Relaxed surfaces of TaTi2C3 (P-3m1)

Miller indices refer to the conventional cell with roughly a = 3.1 Å, c = 7.6 Å. A slab's termination, or an adsorbate's site, needn't be the most stable one. Unless it was free, the lattice is the bulk crystal's, which may come from another functional.

A (01-12) slab (12 C, 4 Ta and 8 Ti atoms), relaxed in RPBE:
24
Lattice="3.123 0 0 0 9.3402 0 0 0 21.5548" pbc="T T F"
C 1.562 1.573 7.413
C 1.562 7.776 7.419
C 1.562 4.689 7.458
Ti 0 3.158 7.57
Ti 0 6.217 7.586
Ta 0 9.325 7.567
C 0 3.151 9.648
C 0 9.325 9.649
Ta 1.562 1.58 9.697
Ti 1.562 4.709 9.695
C 0 6.244 9.669
Ti 1.562 7.76 9.717
Ti 0 6.279 11.838
C 1.562 1.549 11.907
Ta 0 3.119 11.858
C 1.562 4.714 11.905
C 1.562 7.795 11.885
Ti 0 9.33 11.86
Ti 1.562 1.541 13.985
Ta 1.562 4.714 13.988
Ti 1.562 7.822 13.969
C 0 0.01 14.097
C 0 3.126 14.142
C 0 6.263 14.136

A (01-12) slab with H added as an adsorbate (24 C, 1 H, 8 Ta and 16 Ti atoms), relaxed in RPBE with the first 24 atoms held:
49
Lattice="6.2461 0 0 0 9.3402 0 0 0 21.5548" pbc="T T F"
C 1.562 1.573 6.163
C 4.685 1.573 6.163
C 1.562 4.689 6.208
C 4.685 4.689 6.208
C 1.562 7.776 6.169
C 4.685 7.776 6.169
Ti 0 3.158 6.32
Ti 3.123 3.158 6.32
Ti 0 6.217 6.336
Ti 3.123 6.217 6.336
Ta 0 9.325 6.317
Ta 3.123 9.325 6.317
Ta 1.562 1.58 8.447
Ta 4.685 1.58 8.447
C 0 3.151 8.398
C 3.123 3.151 8.398
Ti 1.562 4.709 8.445
Ti 4.685 4.709 8.445
C 0 6.244 8.419
C 3.123 6.244 8.419
C 0 9.325 8.399
C 3.123 9.325 8.399
Ti 1.562 7.76 8.467
Ti 4.685 7.76 8.467
Ta 0 3.123 10.605
Ta 3.123 3.123 10.595
Ti 0 6.276 10.586
Ti 3.123 6.269 10.575
C 1.559 7.796 10.645
C 4.687 7.796 10.645
Ti 0 9.331 10.611
Ti 3.123 9.336 10.606
C 1.559 1.549 10.667
C 4.687 1.549 10.667
C 1.56 4.716 10.657
C 4.686 4.716 10.657
Ti 1.596 1.58 12.724
Ti 4.651 1.58 12.724
Ta 1.558 4.714 12.735
Ta 4.688 4.714 12.735
Ti 1.597 7.793 12.701
Ti 4.649 7.793 12.701
C 3.123 0.016 12.839
C 0 0.025 12.923
C 0 3.137 12.889
C 3.123 3.13 12.905
C 0 6.261 12.88
C 3.123 6.271 12.884
H 0 9.156 14.029
